Relaxed structures: Pnnm NiSb2(101) on Im-3m W(100)

1 cell of NiSb2(101) on 4 of W(100), with [10-1] along [001]; the film is strained by +0.4% and −2.0% in the plane and +0.7% along its normal. The learned potential PET-MAD placed the film on the substrate, for up to three pairs of terminations. DFT then relaxed up to 6 Å on each side of the interface, with the rest of the substrate held and the rest of the film rigid, and the same atoms of each slab alone.

The interface (8 Ni, 16 Sb and 32 W atoms), relaxed in r2SCAN+rVV10:
56
Lattice="6.3177 0 0 0 6.3177 0 0 0 38.4" pbc="T T F"
W 1.586 1.579 7.623
W 4.745 1.579 7.623
W 1.586 4.738 7.623
W 4.745 4.738 7.623
W 0.002 0.001 9.018
W 3.161 0.001 9.018
W 0.002 3.159 9.018
W 3.161 3.159 9.018
W 1.58 1.579 10.669
W 4.739 1.579 10.669
W 1.58 4.738 10.669
W 4.739 4.738 10.669
W 0 0 12.212
W 3.159 0 12.212
W 0 3.159 12.212
W 3.159 3.159 12.212
W 1.579 1.582 13.805
W 4.74 1.577 13.809
W 1.581 4.737 13.809
W 4.738 4.738 13.818
W 3.165 6.314 15.348
W 3.161 3.17 15.373
W 6.316 3.154 15.375
W 6.31 6.311 15.368
W 1.601 1.56 16.92
W 4.723 1.6 16.948
W 1.577 4.733 16.958
W 4.759 4.718 17.011
W 3.199 6.308 18.391
W 6.276 0.183 18.515
W 0.127 2.956 18.496
W 2.917 3.204 18.587
Sb 4.867 4.59 20.067
Sb 1.737 5.841 20.565
Ni 3.991 0.424 20.932
Ni 0.852 3.639 20.903
Sb 6.189 1.462 21.401
Sb 3.055 2.625 21.49
Sb 0.784 4.442 23.341
Sb 3.988 5.783 23.299
Ni 3.07 3.52 23.947
Ni 6.228 0.391 23.981
Sb 2.192 1.241 24.661
Sb 5.337 2.634 24.667
Sb 3.035 4.414 26.371
Sb 6.196 5.783 26.372
Ni 2.153 0.343 27.078
Ni 5.313 3.537 27.08
Sb 4.418 1.276 27.702
Sb 1.26 2.602 27.703
Sb 5.123 4.389 29.574
Sb 1.963 5.806 29.57
Ni 4.275 0.412 29.988
Ni 1.117 3.466 29.989
Sb 0.132 1.317 30.814
Sb 3.291 2.562 30.811

The strained slab of Pnnm NiSb2(101) alone (8 Ni and 16 Sb atoms), relaxed in r2SCAN+rVV10:
24
Lattice="6.3177 0 0 0 6.3177 0 0 0 24" pbc="T T F"
Sb 5.203 4.451 6.798
Sb 2.044 5.76 6.798
Ni 4.216 0.316 7.553
Ni 1.057 3.577 7.553
Sb 0.184 1.25 7.944
Sb 3.343 2.644 7.944
Sb 0.841 4.463 9.81
Sb 4 5.748 9.809
Ni 6.253 0.393 10.451
Ni 3.094 3.501 10.451
Sb 2.214 1.25 11.134
Sb 5.373 2.644 11.136
Sb 3.019 4.422 12.846
Sb 6.18 5.79 12.846
Ni 2.136 0.351 13.553
Ni 5.296 3.545 13.554
Sb 4.402 1.284 14.177
Sb 1.244 2.61 14.178
Sb 5.107 4.397 16.049
Sb 1.946 5.814 16.044
Ni 4.258 0.42 16.462
Ni 1.1 3.473 16.464
Sb 0.116 1.325 17.288
Sb 3.274 2.57 17.285
